Relaxed point defects in Bi4GeS7 (P-3m1)

Each is one defect in a periodic cell, named by the atoms that it adds and removes. Nearby atoms may have rearranged, and its site needn't be the most stable one. Unless it was free, the lattice is the bulk crystal's, which may come from another functional.

Na in place of one Bi atom (Bi27Ge7NaS49, charge -2), loosely relaxed in r2SCAN+rVV10:
84
Lattice="7.9678 6.9003 0 9.9598 -3.4502 0 1.992 3.4502 -21.8747" pbc="T T T"
Ge 14.037 3.426 -21.85
Ge 5.864 3.486 -21.765
Ge 12.044 6.674 -21.824
Ge 7.991 6.88 -21.774
Ge 16.012 7.08 -21.775
S 13.985 8.036 -20.462
S 9.869 1.162 -20.385
S 15.953 4.514 -20.416
S 4.074 4.554 -20.384
S 7.982 4.606 -20.413
S 12.015 4.598 -20.392
S 9.88 8.031 -20.425
Bi 3.954 2.285 -18.451
Na 11.961 2.279 -18.511
Bi 9.963 5.638 -18.456
Bi 8.006 2.303 -18.442
Bi 13.978 5.681 -18.445
Bi 5.914 5.768 -18.449
Bi 18.012 5.753 -18.449
S 11.985 -0.091 -17.061
S 5.903 3.417 -17.01
S 9.9 3.445 -17.044
S 13.994 3.473 -17.05
S 11.979 6.829 -17.027
S 8.003 6.872 -17.036
S 15.977 6.911 -17.01
S 5.96 1.183 -14.278
S 9.955 1.183 -14.284
S 13.925 1.184 -14.284
S 7.945 4.636 -14.277
S 11.937 4.625 -14.284
S 15.935 4.641 -14.28
S 9.949 8.075 -14.277
Bi 3.963 2.323 -12.832
Bi 7.956 2.323 -12.836
Bi 11.939 2.32 -12.832
Bi 5.96 5.778 -12.832
Bi 9.945 5.776 -12.831
Bi 13.931 5.77 -12.835
Bi 17.918 5.773 -12.829
S 7.957 0.018 -10.951
S 5.965 3.468 -10.951
S 11.94 6.916 -10.95
S 11.943 0.017 -10.945
S 9.941 3.464 -10.945
S 13.934 3.47 -10.942
S 7.954 6.917 -10.948
Bi 1.979 1.167 -9.072
Bi 5.963 1.159 -9.072
Bi 9.954 1.159 -9.073
Bi 13.925 1.161 -9.073
Bi 7.955 4.621 -9.071
Bi 11.939 4.613 -9.077
Bi 15.926 4.615 -9.071
S 9.95 -1.147 -7.613
S 3.976 2.297 -7.621
S 7.959 2.304 -7.622
S 11.941 2.304 -7.624
S 13.929 5.747 -7.624
S 5.956 5.756 -7.618
S 9.952 5.753 -7.623
S 7.93 0.025 -4.862
S 12.003 0.027 -4.853
S 7.995 6.883 -4.866
S 3.997 -0.024 -4.824
S 5.961 3.464 -4.839
S 10.011 3.475 -4.833
S 13.9 3.459 -4.831
Bi 1.993 1.136 -3.36
Bi 5.996 1.141 -3.362
Bi 9.975 1.136 -3.359
Bi 13.939 1.125 -3.364
Bi 7.978 4.608 -3.358
Bi 11.957 4.578 -3.358
Bi 15.958 4.601 -3.374
S 9.937 -1.163 -1.559
S 6.101 -1.159 -1.519
S 11.88 2.231 -1.52
S 3.939 2.312 -1.532
S 8.007 2.255 -1.542
S 16.04 2.33 -1.539
S 9.895 5.812 -1.519
Ge 7.966 6.768 -0.062
Ge 7.967 -0.043 -0.021

Na in place of one Bi atom (Bi27Ge7NaS49), relaxed in r2SCAN+rVV10:
84
Lattice="7.9678 6.9003 0 9.9598 -3.4502 0 1.992 3.4502 -21.8747" pbc="T T T"
Ge 5.89 3.648 -21.79
Ge 7.876 6.979 -21.756
Ge 16.042 7.021 -21.798
S 15.946 4.541 -20.46
S 9.827 1.032 -20.417
S 4.158 4.625 -20.434
S 12.06 4.657 -20.418
S 9.82 7.975 -20.409
S 7.703 4.731 -20.212
S 14.238 8.084 -20.203
Na 11.945 2.047 -19.082
Bi 3.911 2.344 -18.56
Bi 7.991 2.121 -18.459
Bi 10.102 5.646 -18.47
Bi 5.994 5.67 -18.442
Bi 13.848 5.673 -18.445
Bi 18.008 5.665 -18.4
S 11.984 -0.052 -17.152
S 5.915 3.364 -17.089
S 11.954 6.954 -17.093
S 10.913 3.48 -17.019
S 12.999 3.494 -17.002
S 8.064 6.755 -17.024
S 15.933 6.84 -16.976
S 9.965 1.206 -14.253
S 13.93 1.217 -14.254
S 15.891 4.632 -14.263
S 5.962 1.195 -14.236
S 7.994 4.621 -14.245
S 9.951 8.094 -14.235
S 11.939 4.721 -14.124
Bi 3.975 2.346 -12.795
Bi 7.965 2.337 -12.787
Bi 11.942 2.34 -12.768
Bi 5.965 5.785 -12.808
Bi 17.913 5.792 -12.812
Bi 9.932 5.813 -12.726
Bi 13.952 5.807 -12.732
S 7.988 0.037 -10.877
S 11.923 0.033 -10.929
S 5.977 3.48 -10.918
S 9.945 3.478 -10.901
S 13.957 3.469 -10.916
S 7.925 6.958 -10.888
S 11.949 6.956 -10.9
Bi 1.975 1.185 -9.04
Bi 5.974 1.183 -9.031
Bi 9.953 1.177 -9.033
Bi 13.939 1.174 -9.048
Bi 7.955 4.633 -9.035
Bi 11.95 4.632 -9.04
Bi 15.931 4.635 -9.024
S 9.954 -1.131 -7.563
S 3.973 2.311 -7.592
S 7.969 2.334 -7.573
S 11.962 2.324 -7.594
S 15.912 2.309 -7.577
S 9.962 5.769 -7.595
S 13.916 5.775 -7.579
S 7.889 0.015 -4.897
S 12.015 0 -4.899
S 5.952 3.443 -4.871
S 13.866 3.461 -4.855
S 8.008 6.875 -4.901
S 3.997 0 -4.827
S 10.031 3.499 -4.847
Bi 13.925 1.112 -3.455
Bi 15.935 4.599 -3.458
Bi 1.993 1.109 -3.418
Bi 5.977 1.141 -3.416
Bi 9.976 1.127 -3.445
Bi 7.991 4.606 -3.413
Bi 11.949 4.558 -3.355
S 11.832 2.215 -1.576
S 9.85 5.809 -1.554
S 6.17 -1.155 -1.538
S 9.849 -1.147 -1.545
S 8.115 2.227 -1.516
S 3.925 2.306 -1.525
S 16.043 2.31 -1.519
Ge 8.038 -0.214 -0.217
Ge 9.925 3.108 -0.093
Ge 7.951 6.637 -0.142
Ge 12.108 0.042 -0.01

Na in place of one Bi atom (Bi27Ge7NaS49, charge +2), loosely relaxed in r2SCAN+rVV10:
84
Lattice="7.9678 6.9003 0 9.9598 -3.4502 0 1.992 3.4502 -21.8747" pbc="T T T"
Ge 6.076 3.094 -21.834
Ge 9.84 3.361 -21.797
Ge 16.06 6.893 -21.766
Ge 7.994 7.076 -21.804
S 13.243 2.825 -20.57
S 9.887 8.041 -20.552
S 9.917 1.094 -20.542
S 8.151 4.52 -20.462
S 16.202 4.697 -20.468
S 14.183 7.951 -20.523
S 11.857 4.34 -20.397
Bi 4.023 2.281 -18.457
Bi 14.063 5.683 -18.468
Bi 5.935 5.813 -18.543
Bi 18.036 5.808 -18.49
Bi 8.03 2.339 -18.422
Bi 9.972 5.593 -18.416
S 7.942 6.82 -17.195
S 5.962 3.476 -17.091
S 12.092 6.912 -17.123
S 15.996 6.883 -17.061
S 2.144 3.198 -17.045
S 14.253 3.562 -17.006
S 9.767 3.552 -16.92
Na 12.026 2.294 -16.138
S 5.985 1.176 -14.227
S 10.011 1.202 -14.191
S 13.911 1.198 -14.166
S 11.973 4.585 -14.196
S 15.969 4.645 -14.198
S 7.926 4.652 -14.2
S 9.959 8.035 -14.221
Bi 3.977 2.29 -12.781
Bi 7.954 2.335 -12.779
Bi 9.946 5.761 -12.766
Bi 13.967 5.776 -12.774
Bi 17.947 5.761 -12.764
Bi 5.98 5.788 -12.746
Bi 11.952 2.323 -12.611
S 7.982 0.01 -10.911
S 11.97 0.001 -10.874
S 5.981 3.451 -10.908
S 9.942 3.463 -10.872
S 13.945 3.484 -10.853
S 7.984 6.911 -10.911
S 11.943 6.913 -10.899
Bi 5.984 1.151 -9.056
Bi 1.999 1.153 -9.014
Bi 9.955 1.157 -9.018
Bi 13.952 1.15 -9.019
Bi 7.961 4.606 -9.025
Bi 11.948 4.615 -9.013
Bi 15.945 4.614 -9.025
S 9.96 -1.131 -7.557
S 4.006 2.268 -7.585
S 7.96 2.299 -7.578
S 11.961 2.293 -7.579
S 5.979 5.747 -7.583
S 13.956 5.736 -7.592
S 9.94 5.759 -7.56
S 4.061 -0.138 -4.951
S 12.074 -0.026 -4.995
S 13.981 3.377 -4.986
S 10.011 3.485 -5.003
S 7.862 6.956 -5.007
S 7.83 0.017 -4.949
S 5.952 3.418 -4.949
Bi 1.961 1.093 -3.637
Bi 9.915 1.168 -3.597
Bi 15.882 4.529 -3.591
Bi 5.964 1.117 -3.487
Bi 13.962 1.073 -3.544
Bi 7.996 4.556 -3.5
Bi 11.95 4.565 -3.515
S 10.033 -1.188 -1.813
S 8.113 2.335 -1.725
S 16.217 2.356 -1.568
S 10.004 5.565 -1.622
S 5.757 -1.03 -1.505
S 11.796 1.944 -1.457
S 3.709 2.298 -1.505
Ge 11.797 -0.197 -0.827
Ge 9.804 3.456 -0.226
Ge 7.844 6.773 -0.052

Na in place of one Bi atom (Bi27Ge7NaS49, charge +1, atomic moments summing to 0.7 μB), loosely relaxed in r2SCAN+rVV10:
84
Lattice="7.9678 6.9003 0 9.9598 -3.4502 0 1.992 3.4502 -21.8747" pbc="T T T"
Ge 2.057 3.474 -21.783
Ge 10.05 3.892 -21.798
Ge 7.942 7.052 -21.642
S 14.47 7.678 -20.758
S 3.804 4.576 -20.477
S 11.903 4.631 -20.469
S 8.207 4.756 -20.47
S 10.041 1.34 -20.417
S 9.81 8.154 -20.425
S 16.031 4.378 -20.321
Bi 18.027 5.758 -18.46
Bi 4.038 2.229 -18.393
Na 12.013 2.315 -18.424
Bi 7.981 2.354 -18.384
Bi 9.993 5.692 -18.378
Bi 14.076 5.7 -18.382
Bi 5.971 5.806 -18.408
S 12.095 -0.17 -17.088
S 9.883 3.466 -17.033
S 14.088 3.485 -17.023
S 12.081 6.827 -16.976
S 7.975 6.911 -17.02
S 15.96 6.957 -16.995
S 5.931 3.358 -16.947
S 9.951 1.098 -14.28
S 11.942 4.538 -14.276
S 3.965 4.552 -14.27
S 7.935 4.554 -14.257
S 9.948 7.983 -14.262
S 5.962 1.099 -14.247
S 15.934 4.562 -14.248
Bi 3.961 2.234 -12.807
Bi 7.955 2.231 -12.807
Bi 11.934 2.229 -12.826
Bi 5.956 5.684 -12.805
Bi 9.944 5.678 -12.817
Bi 13.928 5.683 -12.805
Bi 17.915 5.685 -12.803
S 7.955 -0.066 -10.947
S 11.94 -0.057 -10.936
S 5.96 3.39 -10.939
S 9.936 3.381 -10.933
S 13.924 3.387 -10.93
S 7.96 6.833 -10.943
S 11.934 6.841 -10.941
Bi 1.976 1.085 -9.071
Bi 5.962 1.077 -9.076
Bi 9.947 1.078 -9.072
Bi 13.92 1.079 -9.075
Bi 7.956 4.529 -9.071
Bi 11.929 4.531 -9.089
Bi 15.915 4.53 -9.075
S 9.944 -1.23 -7.605
S 3.981 2.218 -7.617
S 7.959 2.222 -7.612
S 11.922 2.234 -7.617
S 5.949 5.677 -7.625
S 9.944 5.686 -7.621
S 13.92 5.664 -7.633
S 4.038 0.03 -4.873
S 7.832 -0.008 -4.936
S 12.006 0.07 -4.937
S 6.004 3.529 -4.919
S 13.858 3.472 -4.858
S 7.85 6.887 -4.877
S 9.878 3.69 -4.773
Bi 5.977 1.23 -3.556
Bi 1.949 1.216 -3.457
Bi 13.873 1.203 -3.475
Bi 9.965 1.152 -3.434
Bi 7.928 4.72 -3.418
Bi 15.862 4.678 -3.426
Bi 11.935 4.686 -3.329
S 9.997 -1.043 -1.659
S 11.79 2.205 -1.642
S 6.097 -0.962 -1.479
S 3.775 2.219 -1.539
S 8.187 2.263 -1.484
S 9.987 5.898 -1.544
S 15.346 2.618 -1.226
Ge 11.933 -0.085 -0.129
Ge 3.671 0.184 -0.107
Ge 10.12 3.208 -0.104
Ge 14.38 4.213 -0.001

Na in place of one Bi atom (Bi27Ge7NaS49, charge -1, atomic moments summing to 0.7 μB), relaxed in r2SCAN+rVV10:
84
Lattice="7.9678 6.9003 0 9.9598 -3.4502 0 1.992 3.4502 -21.8747" pbc="T T T"
Ge 6.034 3.558 -21.851
Ge 9.951 3.347 -21.842
Ge 14.017 3.383 -21.811
Ge 8.095 6.932 -21.832
Ge 15.896 7 -21.777
S 9.875 1.168 -20.377
S 7.966 4.573 -20.377
S 11.958 4.561 -20.378
S 15.933 4.578 -20.363
S 4.093 4.656 -20.372
S 9.891 7.973 -20.363
S 14.043 8.016 -20.355
Bi 4.006 2.294 -18.474
Bi 7.987 2.264 -18.455
Bi 11.967 2.293 -18.461
Bi 5.982 5.737 -18.459
Bi 9.995 5.734 -18.461
Bi 13.97 5.736 -18.493
Bi 17.948 5.705 -18.461
S 11.988 -0.034 -17.022
S 5.942 3.414 -17.021
S 10.016 3.407 -16.997
S 13.929 3.414 -17.011
S 15.932 6.847 -17.016
S 8.009 6.892 -16.997
S 11.968 6.916 -17.033
S 7.994 4.631 -14.281
S 15.867 4.593 -14.266
S 9.939 8.127 -14.278
S 9.862 1.118 -14.233
S 5.941 1.2 -14.249
S 13.994 1.169 -14.239
S 11.901 4.702 -14.241
Bi 8.003 2.288 -12.823
Na 11.918 2.328 -12.764
Bi 3.96 2.411 -12.834
Bi 5.911 5.749 -12.822
Bi 13.848 5.745 -12.829
Bi 9.979 5.769 -12.833
Bi 17.884 5.826 -12.819
S 7.971 0.045 -10.927
S 11.906 0.019 -10.913
S 5.927 3.467 -10.911
S 9.933 3.493 -10.93
S 13.953 3.471 -10.931
S 7.943 6.916 -10.855
S 11.936 6.906 -10.915
Bi 1.961 1.202 -9.119
Bi 5.953 1.162 -9.058
Bi 9.948 1.171 -9.099
Bi 13.924 1.175 -9.102
Bi 7.98 4.614 -9.101
Bi 11.925 4.61 -9.105
Bi 15.899 4.594 -9.103
S 9.969 -1.118 -7.627
S 3.984 2.323 -7.618
S 7.944 2.288 -7.599
S 11.929 2.311 -7.616
S 15.908 2.32 -7.625
S 9.957 5.741 -7.623
S 13.888 5.743 -7.605
S 7.961 0.008 -4.854
S 10.003 3.434 -4.85
S 7.97 6.921 -4.868
S 4.007 0.007 -4.844
S 11.992 0.031 -4.827
S 13.926 3.436 -4.832
S 5.932 3.468 -4.838
Bi 2.011 1.133 -3.387
Bi 5.979 1.14 -3.402
Bi 13.948 1.145 -3.377
Bi 9.978 1.152 -3.393
Bi 7.979 4.612 -3.406
Bi 11.959 4.573 -3.386
Bi 15.959 4.604 -3.4
S 9.951 -1.219 -1.488
S 6.007 -1.138 -1.48
S 3.962 2.254 -1.487
S 8.02 2.339 -1.481
S 11.878 2.326 -1.496
S 16.072 2.303 -1.495
S 9.901 5.762 -1.505
Ge 9.964 3.317 -0.059
Ge 7.988 6.84 -0.147
